Relaxed surfaces of Bi4O7 (P-1)

Miller indices refer to the conventional cell with roughly a = 6.7 Å, b = 7.0 Å, c = 7.8 Å, alpha = 72.6°, beta = 88.8°, gamma = 76.9°. A slab's termination, or an adsorbate's site, needn't be the most stable one. Unless it was free, the lattice is the bulk crystal's, which may come from another functional.

A (101) slab (24 Bi and 42 O atoms), relaxed in r2SCAN with the first 27 atoms held:
66
Lattice="7.0078 0 0 0.7645 10.2032 0 0 0 28.7302" pbc="T T F"
O 4.861 3.002 11.879
Bi 1.419 9.466 12.04
O 7.308 7.507 12.125
O 2.138 1.474 12.463
Bi 4.891 7.859 12.49
O 4.424 5.706 12.655
O 4.861 0.063 12.805
Bi 1.49 5.925 13.038
O 7.04 4.319 13.072
O 2.792 8.292 13.22
Bi 5.049 4.061 13.73
O 1.063 10.033 14.239
Bi 1.601 2.197 14.421
O 3.059 3.803 14.387
O 5.237 8.059 14.654
O 5.674 2.416 14.804
Bi 5.208 0.264 14.969
O 0.953 6.648 14.996
O 2.79 0.615 15.334
Bi 2.436 8.859 15.419
O 5.237 5.12 15.58
Bi 6.212 6.914 16.135
O 7.187 8.708 16.69
O 1.862 3.009 16.935
Bi 2.98 4.969 16.851
Bi 6.452 3.361 17.301
O 4.464 7.18 17.273
Bi 5.935 4.015 7.392
O 4.827 1.719 7.49
Bi 2.728 2.201 7.633
O 7.021 5.865 7.564
O 2.192 0.04 7.785
O 3.677 4.29 7.956
Bi 6.149 0.3 8.25
O 0.435 2.666 8.409
O 5.562 8.823 8.442
Bi 3.534 8.677 8.935
Bi 6.93 6.723 9.426
O 1.544 8.267 9.422
O 5.796 4.379 9.559
O 4.168 6.871 9.737
O 2.87 2.298 9.814
Bi 3.628 4.751 10.046
O 5.703 0.885 10.244
O 1.288 5.13 10.427
Bi 0.272 3.167 10.53
O 3.679 9.612 10.809
Bi 3.913 1.228 11.32
O 6.057 1.217 17.477
O 7.212 5.734 17.616
Bi 3.067 1.411 17.854
O 2.454 9.923 17.959
O 4.317 3.801 18.099
Bi 7.437 9.771 18.614
O 2.611 5.65 18.936
O 5.401 9.518 19.026
Bi 4.099 7.9 19.226
O 6.762 3.736 19.5
O 1.031 7.968 19.622
Bi 0.477 5.958 19.702
O 2.537 2.457 19.835
O 5.412 6.343 20.074
Bi 3.709 4.344 20.179
O 7.04 0.71 20.286
Bi 0.734 2.551 20.953
O 1.551 4.914 21.189

A (10-1) slab (48 Bi and 84 O atoms), relaxed in r2SCAN:
132
Lattice="10.1865 0 0 4.2946 13.3415 0 0 0 29.6456" pbc="T T F"
Bi 14.281 12.917 7.287
O 12.835 11.544 7.622
O 7.488 2.981 8.023
O 10.669 3.398 8.021
O 9.656 9.596 7.998
Bi 10.645 11.659 8.104
Bi 8.757 4.875 8.249
O 5.326 11.908 8.612
Bi 5.184 4.161 8.801
O 6.727 5.796 8.762
Bi 7.247 10.7 8.81
O 8.588 12.498 8.777
O 3.779 2.204 8.854
O 9.538 0.746 8.957
O 2.985 4.825 8.952
O 5.884 8.874 8.962
O 12.163 7.94 9.165
Bi 3.699 9.477 9.262
Bi 1.911 3.071 9.356
O 6.586 0.277 9.503
O 9.253 6.714 9.552
Bi 7.932 1.893 9.701
Bi 10.228 8.553 9.676
O 11.144 10.611 9.938
O 8.86 3.862 10.141
Bi 4.414 0.639 10.245
Bi 6.47 7.323 10.303
O 1.928 1.268 10.52
O 6.11 2.833 10.469
O 8.364 9.424 10.507
O 4.257 7.815 10.661
O 4.865 5.187 10.811
Bi 2.69 6.327 10.756
O 6.815 11.635 10.828
Bi 4.874 12.913 10.812
O 1.511 3.961 11.228
O 3.669 10.573 11.168
O 8.651 1.209 11.489
O 10.845 8.007 11.575
Bi 9.498 5.152 11.821
Bi 11.633 11.78 11.759
O 9.49 11.876 12.162
Bi 5.714 3.912 12.278
O 7.378 5.239 12.297
Bi 7.872 10.5 12.291
O 4.033 2.713 12.466
O 6.237 9.22 12.535
Bi 4.131 9.295 12.904
Bi 1.958 2.647 12.961
O 0.644 0.019 13.06
O 2.721 6.674 13.092
O 9.751 3.674 13.4
O 11.859 10.396 13.401
O 6.664 2.528 13.521
O 8.844 9.231 13.643
Bi 8.634 1.596 13.683
Bi 10.82 8.248 13.714
O 5.253 5.143 13.922
O 7.396 11.758 13.933
O 9.401 6.451 14.008
O 11.522 13.128 14.004
Bi 4.954 0.131 14.289
Bi 7.094 6.804 14.251
O 2.203 4.104 14.539
O 4.356 10.797 14.488
Bi 3.425 5.841 14.823
Bi 5.573 12.512 14.823
O 4.648 7.578 15.107
O 2.494 0.885 15.157
Bi 9.943 4.878 15.395
Bi 12.083 11.551 15.356
O 7.636 5.231 15.637
O 9.81 11.895 15.641
O 11.784 6.539 15.723
O 13.936 13.265 15.712
Bi 6.217 3.434 15.931
O 8.193 2.451 16.003
Bi 8.403 10.086 15.963
O 10.373 9.154 16.124
O 5.177 1.286 16.245
O 7.286 8.008 16.246
O 4.13 5.008 16.554
O 6.206 11.663 16.586
Bi 2.72 2.387 16.741
Bi 4.893 9.035 16.685
O 10.8 2.462 17.111
O 13.004 8.969 17.179
O 9.659 6.443 17.349
Bi 9.165 1.182 17.355
Bi 11.323 7.77 17.367
O 11.842 13.147 17.484
Bi 7.539 6.53 17.824
Bi 9.699 13.243 17.887
O 6.192 3.675 18.071
O 8.386 10.473 18.156
O 5.339 7.721 18.417
O 3.181 1.109 18.478
O 0.036 0.047 18.818
O 12.172 6.495 18.835
Bi 6.271 12.11 18.834
Bi 4.16 5.355 18.889
O 2.594 3.867 18.985
O 8.673 2.258 19.139
O 4.922 10.414 19.125
O 10.927 8.849 19.177
Bi 10.567 4.359 19.343
Bi 12.623 11.043 19.401
O 8.177 7.821 19.505
O 5.893 1.071 19.708
Bi 9.105 9.789 19.945
Bi 6.809 3.129 19.97
O 7.784 4.968 20.094
O 10.451 11.405 20.143
Bi 4.94 8.611 20.289
Bi 3.152 2.205 20.384
O 4.874 3.743 20.48
O 0.966 2.808 20.683
O 3.866 6.858 20.694
O 7.499 10.937 20.688
Bi 9.79 0.982 20.835
Bi 11.853 7.522 20.844
O 3.071 9.478 20.791
O 10.31 5.886 20.883
O 12.743 12.525 20.869
O 5.819 13.116 21.034
Bi 8.28 6.807 21.396
Bi 6.392 0.023 21.542
O 7.381 2.086 21.648
O 6.368 8.284 21.625
O 9.549 8.701 21.623
O 4.202 0.138 22.024
Bi 7.051 12.107 22.358

A (10-2) slab (32 Bi and 56 O atoms), relaxed in r2SCAN with the first 34 atoms held:
88
Lattice="7.0078 0 0 -1.5604 14.8016 0 0 0 27.8828" pbc="T T F"
O -0.298 8.231 11.587
O 1.374 12.43 11.771
O 3.586 0.619 11.97
O 2.389 3.28 12.178
Bi 1.801 7.616 12.172
Bi 0.398 3.979 12.283
Bi 3.122 11.379 12.283
Bi 6.004 0.341 12.394
O 5.416 4.677 12.388
O 4.218 7.338 12.597
O 4.87 10.328 12.795
O -0.466 14.528 12.979
O 4.097 13.078 13.071
O 1.023 5.392 13.648
O 0.21 2.41 13.727
Bi 2.467 1.137 13.862
Bi 3.957 5.067 13.947
Bi 5.408 8.58 13.936
Bi -0.11 12.51 14.021
O 1.334 8.255 14.234
O 2.147 11.237 14.156
O 5.269 0.569 14.812
O 1.263 13.921 14.903
O 4.495 3.318 15.087
O 5.147 6.309 15.286
O 3.95 8.97 15.494
Bi 3.362 13.306 15.488
Bi 6.243 2.267 15.599
Bi 1.959 9.668 15.599
Bi 0.557 6.031 15.711
O -0.031 10.367 15.704
O -1.229 13.028 15.913
O 0.984 1.217 16.111
O 2.656 5.416 16.295
O 3.424 11.963 7.487
O 6.795 0.037 7.719
Bi 5.258 4.293 7.655
Bi 1.181 12.251 7.733
O 0.338 3.504 7.987
O 5.056 2.321 8.582
O 6.146 5.928 8.57
Bi 1.497 5.638 8.806
Bi 4.358 13.191 8.83
O 0.986 10.485 8.862
Bi 0.017 1.701 8.99
O -0.737 12.386 9.001
O 3.45 4.496 9.147
O 2.145 13.617 9.102
Bi 3.013 9.458 9.195
O 2.057 1.534 9.526
O 5.146 8.911 9.623
O 2.497 7.435 9.714
O 4.07 11.578 10.346
O 4.747 14.648 10.286
Bi 3.66 2.76 10.446
Bi -0.64 10.398 10.523
Bi 5.304 6.89 10.63
Bi 0.736 14.202 10.705
O 0.808 5.437 10.783
O 6.666 2.46 10.949
O 2.322 9.654 11.32
O 0.036 3.993 16.563
O 2.699 11.187 16.934
O 1.549 8.209 17.1
Bi 0.061 14.246 17.178
Bi 4.061 6.757 17.253
Bi 2.997 3.249 17.359
Bi 5.705 10.887 17.437
O 5.295 2.069 17.537
O 3.058 13.801 17.597
O -0.139 6.212 18.169
O 4.219 4.736 18.26
O 0.3 12.113 18.357
Bi 6.353 4.189 18.688
O 5.915 9.15 18.736
O 0.212 0.03 18.781
O 3.095 1.261 18.882
Bi 2.34 11.946 18.893
O 1.371 3.162 19.021
Bi 5.007 0.455 19.053
Bi 0.86 8.008 19.076
O 3.22 7.719 19.313
O 4.309 11.326 19.301
O 2.019 10.143 19.896
Bi 1.177 1.396 20.15
Bi 4.107 9.354 20.228
O 2.57 13.61 20.164
O 5.941 1.684 20.396

A (101) slab (48 Bi and 84 O atoms), relaxed in r2SCAN with the first 56 atoms held:
132
Lattice="10.2318 0 0 -1.0473 13.9765 0 0 0 28.8915" pbc="T T F"
Bi 0.972 3.203 11.486
Bi 0.448 10.191 11.486
O 2.834 2.365 12.04
O 2.31 9.353 12.04
Bi 9.022 6.281 12.202
Bi 8.499 13.269 12.202
O 7.508 0.261 12.286
O 6.984 7.249 12.286
O 1.106 4.966 12.624
O 0.582 11.954 12.624
Bi 7.678 2.698 12.651
Bi 7.155 9.687 12.651
O 5.497 3.003 12.816
O 4.973 9.991 12.816
O -0.098 2.145 12.966
O -0.621 9.134 12.966
O 4.309 0.291 13.233
Bi 5.496 5.945 13.199
O 3.785 7.279 13.233
Bi 4.972 12.933 13.199
O 7.954 4.824 13.381
O 7.43 11.812 13.381
Bi 3.903 2.257 13.891
Bi 3.38 9.245 13.891
O 9.561 6.677 14.401
O 9.037 13.666 14.401
O 3.498 4.222 14.548
O 2.974 11.21 14.548
Bi 1.787 5.556 14.583
Bi 1.263 12.544 14.583
O 7.904 2.368 14.815
O 7.381 9.356 14.815
O 2.31 1.51 14.965
O 1.786 8.499 14.965
Bi 0.128 1.815 15.13
Bi -0.395 8.803 15.13
O 6.177 6.535 15.158
O 5.654 13.523 15.158
O 0.299 4.252 15.495
O -0.225 11.24 15.495
Bi 8.493 5.221 15.58
Bi 7.969 12.209 15.58
O 4.973 2.148 15.741
O 4.449 9.137 15.741
Bi 6.835 1.31 16.296
Bi 6.311 8.298 16.296
O 8.697 0.472 16.851
O 8.173 7.46 16.851
Bi 4.654 4.388 17.012
Bi 4.13 11.376 17.012
O 2.616 5.357 17.097
O 2.092 12.345 17.097
O 6.969 3.074 17.435
O 6.446 10.062 17.435
Bi 3.31 0.806 17.462
Bi 2.786 7.794 17.462
Bi 3.276 8.31 7.537
Bi 3.966 1.369 7.6
O 1.02 9.139 7.632
O 1.659 2.191 7.682
Bi 1.901 4.372 7.838
Bi 1.235 11.334 7.787
O 5.998 0.567 7.933
O 5.399 7.506 7.878
O 3.35 10.562 7.868
O 9.249 11.687 8.005
O 4.264 3.513 8.143
O -0.179 4.608 8.089
O 5.89 11.239 8.368
Bi 0.36 0.721 8.482
Bi -0.253 7.686 8.488
O 2.117 6.697 8.642
O 1.744 13.574 8.589
O 8.142 8.884 8.654
O 8.713 1.744 8.851
Bi 8.312 3.906 8.957
Bi 7.743 10.899 9.061
O 3.595 8.649 9.626
Bi 6.919 0.489 9.711
O 4.004 1.533 9.747
Bi 6.29 7.499 9.671
Bi 4.286 10.759 9.795
O 7.895 6.245 9.85
O 2.143 4.158 10.001
O 1.399 11.254 9.956
O 7.408 13.069 9.967
O 6.61 2.449 10.338
Bi 4.478 3.521 10.269
O 0.336 8.304 10.438
O 6.222 9.46 10.381
O 0.918 1.267 10.458
O 4.846 6.336 10.693
O 4.361 13.255 10.673
Bi 2.106 13.851 10.708
Bi 2.662 7.143 10.761
O 9.306 3.979 10.899
O 8.735 10.949 10.959
O 0.612 7.876 17.65
O 1.158 1.078 17.653
O 5.741 0.222 17.809
O 5.209 7.229 17.841
Bi 1.081 3.993 17.995
Bi 0.593 11.069 18.032
O 9.059 12.323 18.132
O 3.571 2.904 18.182
O 9.457 5.177 18.197
O 3.097 9.932 18.263
Bi 9.784 0.358 18.778
Bi 9.205 7.282 18.752
O 9.384 2.372 19.168
O 8.821 9.28 19.215
O 4.737 11.832 19.154
Bi 7.739 3.68 19.296
O 5.171 4.696 19.271
Bi 7.177 10.58 19.339
O 3.66 0.669 19.686
O 7.523 6.502 19.654
O 2.977 7.569 19.694
O 6.986 13.611 19.827
O 1.974 4.574 19.938
Bi 5.496 7.014 19.923
O 1.605 11.684 19.943
Bi 4.96 13.949 19.868
O 5.613 9.268 20.145
O 6.105 2.085 20.167
Bi 4.116 3.115 20.215
Bi 3.648 10.398 20.283
O 0.705 0.077 20.457
O 0.009 6.976 20.541
Bi 1.874 6.356 21
Bi 1.553 13.421 21.099
O 4.025 13.101 21.442

A (-112) slab (32 Bi and 56 O atoms), relaxed in r2SCAN with the first 37 atoms held:
88
Lattice="10.1865 0 0 -1.3844 10.718 0 0 0 26.8564" pbc="T T F"
Bi 7.261 2.711 11.141
Bi 5.059 9.382 11.227
Bi 0 0 11.267
Bi 3.743 1.336 11.307
Bi 0.711 4.248 11.252
Bi 4.401 5.359 11.267
Bi 8.091 6.47 11.282
Bi 1.541 8.007 11.393
O 8.645 4.422 11.673
O 1.642 1.21 11.777
O -0.42 8.918 11.801
O 2.669 10.07 12.154
O 5.029 3.768 12.418
O 2.585 5.661 12.359
O 5.602 6.702 12.37
O 9.748 0.219 13.326
O 7.305 2.112 13.266
O 5.348 9.896 13.315
O 8.281 6.528 13.531
O 0.505 4.669 13.907
O 1.183 7.68 13.883
O 3.689 1.458 14.012
Bi -0.778 8.591 14.291
Bi 7.933 0.521 14.417
Bi 1.436 1.632 14.432
Bi 8.591 4.544 14.377
Bi 2.147 5.88 14.417
Bi 2.859 10.128 14.403
Bi 5.073 3.169 14.544
Bi 5.89 7.216 14.458
O 0.606 10.302 14.823
O 3.79 7.09 14.928
O 3.111 4.08 14.952
O 6.2 5.232 15.304
O 6.117 0.823 15.509
O 9.133 1.864 15.52
O 7.177 9.648 15.568
O 2.606 5.533 7.606
O 5.601 6.851 7.701
O 4.889 3.539 7.822
O 8.198 0.299 7.911
Bi 6.576 4.844 8.001
Bi 3.626 7.43 7.997
Bi 1.027 10.209 8.05
Bi 6.152 0.872 8.247
Bi 2.86 3.574 8.157
Bi 9.472 2.014 8.346
Bi 6.936 8.734 8.261
Bi 0.15 6.261 8.429
O 4.873 9.327 8.508
O 7.407 2.747 8.624
O 0.683 0.207 8.825
O 8.291 6.412 8.838
O 0.39 4.223 9.047
O 3.663 0.612 9.243
O 1.123 8.447 9.169
O 6.177 5.079 10.104
O 3.695 6.98 10.08
O 3.099 3.97 10.234
O 6.993 8.837 10.349
O 6.379 0.673 10.385
O 9.305 2.114 10.452
O 0.263 6.309 10.655
O 8.829 5.332 16.375
O 1.739 6.245 16.394
O -0.438 8.244 16.544
O 1.509 2.204 16.623
O 4.464 2.613 16.879
O 2.65 10.202 16.859
O 5.9 7.246 17.053
Bi 3.62 7.357 17.289
Bi 2.729 3.718 17.425
Bi 6.812 5.352 17.489
Bi 5.624 0.922 17.564
Bi 9.392 2.199 17.621
Bi 0.009 6.404 17.708
Bi 7.172 9.193 17.696
Bi 0.67 9.809 17.655
O 4.012 5.342 17.796
O 7.228 2.169 17.903
O 9.84 0.219 17.999
O 5.206 9.877 18.069
O 0.929 4.601 18.295
O 1.266 7.875 18.552
O 8.398 6.522 18.666
O 3.196 1.394 19.244
O 2.868 2.734 19.375
O 4.539 1.162 19.471

A (-112) slab (48 Bi and 84 O atoms), relaxed in r2SCAN with the first 37 atoms held:
132
Lattice="10.1865 0 0 -1.3844 10.718 0 0 0 33.1572" pbc="T T F"
Bi -0.778 8.591 14.291
Bi 7.933 0.521 14.417
Bi 1.436 1.632 14.432
Bi 8.591 4.544 14.377
Bi 2.147 5.88 14.417
Bi 2.859 10.128 14.403
Bi 5.073 3.169 14.544
Bi 5.89 7.216 14.458
O 0.606 10.302 14.823
O 3.79 7.09 14.928
O 3.111 4.08 14.952
O 6.2 5.232 15.304
O 6.117 0.823 15.509
O 9.133 1.864 15.52
O 7.177 9.648 15.568
O -0.735 7.992 16.417
O 8.88 5.058 16.465
O 1.709 6.099 16.476
O 1.626 1.69 16.681
O 4.715 2.842 17.034
O 2.652 10.549 17.057
O 5.836 7.338 17.162
Bi 2.754 3.753 17.442
Bi 0.552 10.424 17.528
Bi 5.679 1.042 17.568
Bi 9.422 2.378 17.608
Bi 6.39 5.29 17.553
Bi -0.106 6.401 17.568
Bi 3.583 7.512 17.583
Bi 7.22 9.049 17.694
O 4.137 5.464 17.974
O 7.321 2.252 18.078
O 5.259 9.96 18.102
O 9.732 0.393 18.454
O 0.522 4.81 18.719
O 8.264 6.703 18.66
O 1.094 7.744 18.67
O 5.559 6.815 7.639
O 4.87 3.654 7.669
O 2.456 5.514 7.681
Bi 3.567 7.406 7.937
O 8.131 0.245 7.971
Bi 6.578 4.851 7.984
Bi 0.955 10.171 8.08
Bi 2.872 3.56 8.155
Bi 6.877 8.676 8.217
Bi 6.098 0.815 8.339
Bi 9.415 1.965 8.343
Bi 0.108 6.203 8.435
O 4.803 9.277 8.5
O 7.395 2.744 8.645
O 0.619 0.117 8.954
O 0.219 4.087 9.014
O 8.243 6.581 8.964
O 1.079 8.335 9.052
O 3.623 0.472 9.321
O 3.685 6.972 10.001
O 6.152 5.074 10.068
O 3.154 3.91 10.208
O 6.889 8.73 10.322
O 6.355 0.635 10.434
O 9.296 2.038 10.492
O 0.342 6.166 10.578
Bi 7.204 2.841 11.157
Bi 0.499 4.015 11.184
Bi 4.371 5.369 11.213
Bi 7.965 6.713 11.229
Bi 4.899 9.255 11.197
Bi 8.742 10.658 11.253
Bi 3.7 1.291 11.38
Bi 1.456 7.89 11.423
O 8.631 4.471 11.704
O -0.58 8.554 11.744
O 1.653 1.122 11.791
O 2.656 10.046 12.199
O 2.632 5.803 12.339
O 5.541 6.786 12.274
O 5.05 3.831 12.408
O 7.269 2.086 13.23
O 5.562 9.807 13.185
O 9.805 0.331 13.423
O 8.215 6.568 13.747
O 1.19 7.679 13.806
O 0.509 4.704 13.897
O 3.72 1.452 13.952
O 2.296 0.144 19.626
O 5.222 1.177 19.645
O 2.795 3.129 19.585
O 3.785 7.558 19.809
O 6.216 5.724 20.19
O 6.89 8.8 20.169
O 9.307 2.507 20.357
Bi 4.075 5.564 20.615
Bi 4.921 9.726 20.643
Bi 3.415 1.524 20.735
Bi 7.8 6.968 20.684
Bi 9.936 0.474 20.772
Bi 7.06 2.745 20.805
Bi 1.529 8.22 20.751
Bi 0.544 4.153 20.911
O -0.64 8.1 21.315
O 7.55 0.7 21.399
O 8.753 5.203 21.468
O 1.87 6.185 21.506
O 1.53 1.781 21.726
O 4.698 2.871 21.784
O 2.636 10.618 21.936
O 4.368 6.356 22.635
O 7.4 7.407 22.661
O 7.184 3.241 22.947
O 5.14 9.291 22.859
O 9.736 0.538 23.148
O -0.038 3.625 23.18
O 1.475 8.227 23.33
Bi -0.83 8.382 23.562
Bi 8.43 4.792 23.707
Bi 2.392 6.337 23.765
Bi 7.68 0.184 23.895
Bi 1.111 1.921 23.853
Bi 4.922 3.213 23.911
O 2.741 3.162 24.047
Bi 5.707 7.461 23.985
O -0.469 6.383 24.123
Bi 2.669 10.174 24.054
O 5.351 1.231 24.288
O 2.086 0.17 24.37
O 6.635 5.646 24.541
O 6.885 8.955 24.839
O 3.913 7.487 24.966
O 8.897 2.442 25.533
O 8.568 3.776 25.655
O 0.057 2.21 25.764

A (1-12) slab (40 Bi and 70 O atoms), relaxed in r2SCAN:
110
Lattice="10.8071 0 0 1.9164 12.6824 0 0 0 27.1868" pbc="T T F"
O 6.933 0.756 7.323
Bi 7.477 2.771 7.31
O 5.627 3.632 7.473
O 7.773 5.856 7.453
Bi 5.732 6.26 7.505
O 5.764 8.371 7.875
O 1.201 3.741 8.088
O 10.453 6.463 8.139
O 4.213 0.619 8.371
Bi 3.809 2.803 8.459
O 9.262 10.749 8.53
Bi 7.838 12.19 8.626
Bi 10.431 8.851 8.663
Bi 1.406 5.599 8.837
O 3.466 5.188 9.165
O 1.772 7.637 9.218
O 7.932 2.888 9.357
Bi 8.602 5.861 9.4
O 6.195 6.172 9.599
O 6.478 10.988 9.725
O 8.854 8.011 9.804
Bi 4.111 12.136 9.782
O 0.129 0.224 9.935
Bi 5.88 8.869 9.86
Bi 10.987 2.475 9.981
O 3.781 9.895 9.998
O 2.288 2.006 10.156
O 4.955 2.977 10.313
O 6.621 0.294 10.425
O 11.227 4.954 10.506
O 11.49 9.733 10.475
Bi 4.783 5.345 11.021
Bi 2.419 8.615 11.008
Bi 11.011 12.077 10.982
Bi 6.843 2.323 11.066
O 4.126 7.486 11.252
O 8.756 1.626 11.755
O 7.026 4.27 11.78
O 4.304 12.281 11.899
O 0.624 2.609 12.166
Bi 2.753 2.209 12.347
O 1.271 7.388 12.277
Bi 9.326 8.548 12.285
O 2.719 4.448 12.376
O 8.89 6.456 12.429
O 7.361 9.414 12.413
Bi 7.35 11.666 12.431
Bi 11.524 5.29 12.62
O 9.475 11.299 12.586
O 5.805 1.58 12.724
O 2.868 9.581 12.882
O 12.141 12.152 12.869
O 6.018 6.432 13.296
Bi 5.461 8.533 13.524
Bi 7.667 5.203 13.593
Bi 3.221 11.544 13.593
Bi 9.872 1.873 13.662
O 9.315 3.974 13.891
O 1.658 0.825 14.304
O 5.109 10.937 14.317
O 9.528 8.827 14.463
Bi 3.809 5.117 14.567
O 7.775 11.79 14.601
O 7.972 0.992 14.774
O 6.443 3.95 14.758
O 1.808 5.958 14.811
Bi 1.773 8.197 14.839
Bi 9.899 11.422 14.756
Bi 6.007 1.858 14.901
O 3.256 3.018 14.91
O 3.902 7.797 15.021
O 2.139 10.807 15.288
O 8.307 6.136 15.407
O 6.577 8.78 15.432
O 11.207 2.921 15.934
Bi 8.49 8.083 16.121
Bi 2.108 1.791 16.178
Bi 10.55 5.061 16.166
Bi 6.239 11.012 16.205
O 3.843 0.673 16.712
O 4.107 5.453 16.68
O 8.712 10.112 16.762
O 10.378 7.429 16.874
O 2.238 8.4 17.031
O 0.745 0.511 17.189
Bi 4.346 7.931 17.206
Bi 9.453 1.537 17.327
O 4.397 10.182 17.252
O 6.479 2.395 17.383
Bi 2.332 10.953 17.405
O 10.772 12.101 17.462
O 9.138 4.234 17.588
Bi 6.731 4.545 17.787
O 7.401 7.518 17.829
O 2.754 2.77 17.969
O 1.06 5.218 18.022
Bi 3.12 4.807 18.35
Bi 4.902 1.556 18.523
Bi 9.411 10.899 18.561
Bi 11.524 7.603 18.727
O 7.987 12.34 18.656
O 11.12 9.787 18.816
O 4.88 3.944 19.048
O 3.325 6.666 19.099
O 9.57 2.035 19.312
Bi 9.601 4.146 19.682
O 7.561 4.55 19.734
O 9.707 6.774 19.714
Bi 7.856 7.636 19.877
O 8.4 9.65 19.864

A (1-10) slab (24 Bi and 42 O atoms), relaxed in r2SCAN:
66
Lattice="7.8169 0 0 -2.2267 10.5752 0 0 0 30.2723" pbc="T T F"
O 3.815 6.012 7.635
Bi 3.674 4.043 8.01
Bi 3.829 7.755 8.846
O 5.231 3.95 9.393
O 2.19 4.057 9.422
O 2.284 7.147 10.102
O 5.296 7.133 10.182
Bi 5.987 1.472 10.318
O -0.147 5.475 10.296
O 3.826 9.618 10.5
Bi 1.777 5.306 11.004
Bi 5.764 5.251 10.959
O 4.264 0.89 11.378
O 7.61 0.907 11.606
Bi 1.787 9.307 11.74
O 6.175 3.218 11.768
O 3.801 5.084 11.841
Bi 5.298 9.402 12.078
O 1.542 3.629 12.276
O 1.504 6.524 12.697
O 6.043 6.192 12.819
Bi 3.704 2.692 12.934
Bi -0.078 2.526 13.249
O 3.385 9.334 13.205
O 0.333 9.519 13.397
Bi 3.843 6.253 14.037
O 2.202 1.781 14.236
Bi -0.096 6.501 14.183
O 5.461 1.685 14.25
O 5.583 10.523 14.26
O 4.052 4.198 14.57
O -0.324 4.411 14.744
Bi -0.261 10.479 15.136
Bi 3.647 10.479 15.136
O 2.028 5.971 15.528
O 5.469 6.184 15.702
O -0.497 8.601 16.036
O 4.06 8.697 16.022
O 1.712 10.434 16.012
Bi 1.8 3.881 16.089
Bi 5.679 4.129 16.235
O 1.372 0.862 16.876
Bi 1.782 7.856 17.023
O 6.136 1.048 17.068
Bi 5.817 7.69 17.338
O 3.478 4.189 17.454
O 0.201 3.858 17.575
O 0.163 6.753 17.996
Bi 4.224 0.98 18.194
O 5.72 5.298 18.431
Bi -0.083 1.075 18.532
O 3.346 7.164 18.504
O 1.912 9.475 18.666
O 5.257 9.492 18.894
Bi -0.073 5.076 19.268
Bi 3.757 5.131 19.313
O 5.695 0.764 19.772
O 1.851 4.907 19.976
Bi 3.534 8.91 19.955
O 4.225 3.249 20.09
O -0.58 3.235 20.17
O -0.486 6.325 20.85
O 4.291 6.432 20.88
Bi 5.692 2.627 21.426
Bi 5.847 6.339 22.262
O 5.706 4.37 22.637

A (101) slab (48 Bi and 84 O atoms), relaxed in r2SCAN with the first 50 atoms held:
132
Lattice="10.2318 0 0 -1.0473 13.9765 0 0 0 28.8915" pbc="T T F"
O 3.478 5.934 11.486
O 2.954 12.922 11.486
Bi 5.34 5.096 12.04
Bi 4.816 12.084 12.04
O 7.202 4.257 12.595
O 6.678 11.246 12.595
Bi 3.682 1.185 12.757
O 1.645 2.154 12.841
Bi 3.159 8.173 12.757
O 1.121 9.142 12.841
Bi 1.815 4.591 13.206
O 5.474 6.859 13.179
Bi 1.291 11.579 13.206
O 4.951 13.847 13.179
O -0.367 4.895 13.371
O -0.89 11.884 13.371
O 4.271 4.038 13.521
O 3.747 11.026 13.521
Bi 0.156 0.849 13.754
O 8.677 2.184 13.788
Bi -0.367 7.838 13.754
O 8.154 9.172 13.788
O 2.09 6.717 13.936
O 1.567 13.705 13.936
Bi 8.272 4.149 14.446
Bi 7.748 11.137 14.446
O 4.221 1.582 14.956
O 3.697 8.57 14.956
Bi 6.679 0.461 15.137
O 7.866 6.115 15.103
Bi 6.155 7.449 15.137
O 7.342 13.103 15.103
O 2.041 4.26 15.37
O 1.517 11.249 15.37
O 6.678 3.403 15.52
O 6.154 10.391 15.52
O 0.837 1.44 15.713
Bi 4.497 3.707 15.685
O 0.314 8.428 15.713
Bi 3.973 10.696 15.685
Bi 3.153 0.125 16.135
O 4.667 6.145 16.05
Bi 2.629 7.113 16.135
O 4.143 13.133 16.05
O 9.341 4.041 16.296
O 8.818 11.029 16.296
Bi 0.972 3.203 16.851
Bi 0.448 10.191 16.851
O 2.834 2.365 17.406
O 2.31 9.353 17.406
Bi -0.97 13.759 7.307
O 0.867 13.062 7.831
Bi 7.948 3.283 8.084
O 5.86 4.057 8.094
Bi 7.703 10.246 8.145
O 5.479 11.174 8.252
O -0.051 1.526 8.357
O 8.164 5.42 8.393
Bi 6.07 6.331 8.385
O -0.447 9.582 8.369
Bi 5.556 13.364 8.482
O 3.889 6.8 8.618
O 8.164 12.598 8.677
O 3.513 13.668 8.763
O 0.524 6.491 8.853
Bi 4.501 2.725 9.008
O 2.814 4.019 8.997
Bi 4.157 9.633 9.008
O 6.607 8.56 9.095
O 6.85 1.707 9.216
O 2.336 10.799 9.258
Bi 2.35 5.938 9.637
Bi 1.857 12.792 9.619
O 8.749 3.427 10.106
Bi 0.489 9.427 10.135
O 7.83 10.521 10.237
Bi 0.724 2.2 10.278
Bi 9.265 5.807 10.288
O 2.165 8.253 10.368
O 6.288 6.193 10.496
O 2.065 0.437 10.572
O 5.988 13.075 10.558
O 0.271 11.5 10.687
O 5.146 3.291 10.933
O 0.978 4.983 10.955
O 4.797 10.153 10.956
Bi 8.309 12.477 10.997
O 9.236 8.241 11.073
O 9.479 1.032 11.312
Bi 6.976 8.862 11.283
Bi 7.518 2.102 11.372
Bi 8.502 13.185 17.519
O 7.588 0.279 17.579
Bi 9.044 6.424 17.609
O 6.784 7.046 17.818
Bi 7.711 2.81 17.894
O 0.991 5.134 17.936
O 4.81 10.304 17.936
O 0.641 11.996 17.959
O 5.517 3.787 18.205
O 4.77 0.873 18.32
O 10.032 2.211 18.333
O -0.5 9.094 18.395
O 3.623 7.033 18.523
Bi 6.754 9.48 18.603
Bi 5.064 13.087 18.614
O 8.19 4.765 18.654
Bi 5.299 5.86 18.756
O 7.27 11.859 18.785
Bi 3.931 2.494 19.273
Bi 3.438 9.349 19.255
O 3.452 4.487 19.633
O 9.17 13.58 19.675
O 9.413 6.727 19.797
Bi 1.631 5.654 19.883
O 2.974 11.268 19.894
Bi 1.286 12.562 19.884
O 5.264 8.795 20.038
O 2.275 1.619 20.129
O 7.856 2.688 20.214
O 1.899 8.487 20.274
Bi 0.232 1.923 20.409
O 6.235 5.705 20.522
Bi -0.282 8.956 20.507
O 7.856 9.867 20.498
O 5.839 13.761 20.535
O 0.309 4.113 20.639
Bi 8.317 5.04 20.746
O -0.072 11.23 20.797
Bi 8.072 12.004 20.807
O 4.921 2.225 21.06
Bi 6.758 1.528 21.585
